Relaxed point defects in GaAl2Se3 (P63/mcm)

Each is one defect in a periodic cell, named by the atoms that it adds and removes. Nearby atoms may have rearranged, and its site needn't be the most stable one. Unless it was free, the lattice is the bulk crystal's, which may come from another functional.

One Se vacancy (Al24Ga12Se35), relaxed in r2SCAN+D4:
71
Lattice="-9.7441 -5.6258 0 9.7441 -5.6258 0 0 0 16.4173" pbc="T T T"
Se -1.12 -5.626 1.639
Se 5.42 -5.626 1.645
Se -0.981 -9.444 1.721
Se 2.162 -7.554 1.712
Se -4.436 -7.47 1.741
Se -4.436 -3.781 1.741
Se 2.162 -3.697 1.712
Se -0.981 -1.808 1.721
Al -3.211 -9.394 2.78
Al -0.033 -7.491 2.792
Ga -9.224 -5.626 2.823
Ga 3.274 -5.626 2.844
Al -0.033 -3.76 2.792
Al -3.211 -1.857 2.78
Al -6.648 -7.359 2.86
Ga -3.262 -5.626 2.858
Al -6.648 -3.893 2.86
Al 6.506 -7.494 5.34
Ga -9.678 -5.626 5.277
Ga -3.234 -5.626 5.302
Ga 3.258 -5.626 5.292
Al 6.506 -3.758 5.34
Al -0.029 -7.481 5.356
Al -6.553 -7.431 5.441
Al -6.553 -3.821 5.441
Al -0.029 -3.77 5.356
Se -1.074 -9.389 6.465
Se -4.337 -7.503 6.456
Se 2.156 -7.49 6.465
Se -1.103 -5.626 6.529
Se 5.412 -5.626 6.475
Se 2.156 -3.761 6.465
Se -4.337 -3.749 6.456
Se -1.074 -1.862 6.465
Se -7.601 -5.626 6.669
Se 1.075 -9.377 9.919
Se -2.169 -7.494 9.92
Se 4.325 -7.495 9.909
Se -5.404 -5.626 9.915
Se 1.083 -5.626 9.921
Se 7.585 -5.626 9.91
Se -2.169 -3.758 9.92
Se 4.325 -3.756 9.909
Se 1.075 -1.874 9.919
Al 6.494 -7.5 11.037
Al -6.497 -3.75 11.038
Al 6.494 -3.752 11.037
Al 3.247 -1.875 11.038
Al -0.003 -7.501 11.052
Ga -3.25 -5.626 11.108
Ga 3.246 -5.626 11.095
Ga 9.742 -5.626 11.099
Al -0.003 -3.75 11.052
Ga 3.246 -5.626 13.544
Ga -0.001 0 13.548
Al -0.003 -7.503 13.621
Al 6.495 -7.499 13.602
Ga -3.247 -5.626 13.558
Al -6.497 -3.751 13.602
Al 6.495 -3.752 13.602
Al -0.003 -3.749 13.621
Al 3.247 -1.875 13.602
Se 1.084 -9.388 14.739
Se -2.174 -7.501 14.741
Se 4.326 -7.495 14.727
Se -5.414 -5.626 14.735
Se 1.091 -5.626 14.74
Se 7.583 -5.626 14.73
Se -2.174 -3.751 14.741
Se 4.326 -3.756 14.727
Se 1.084 -1.863 14.739
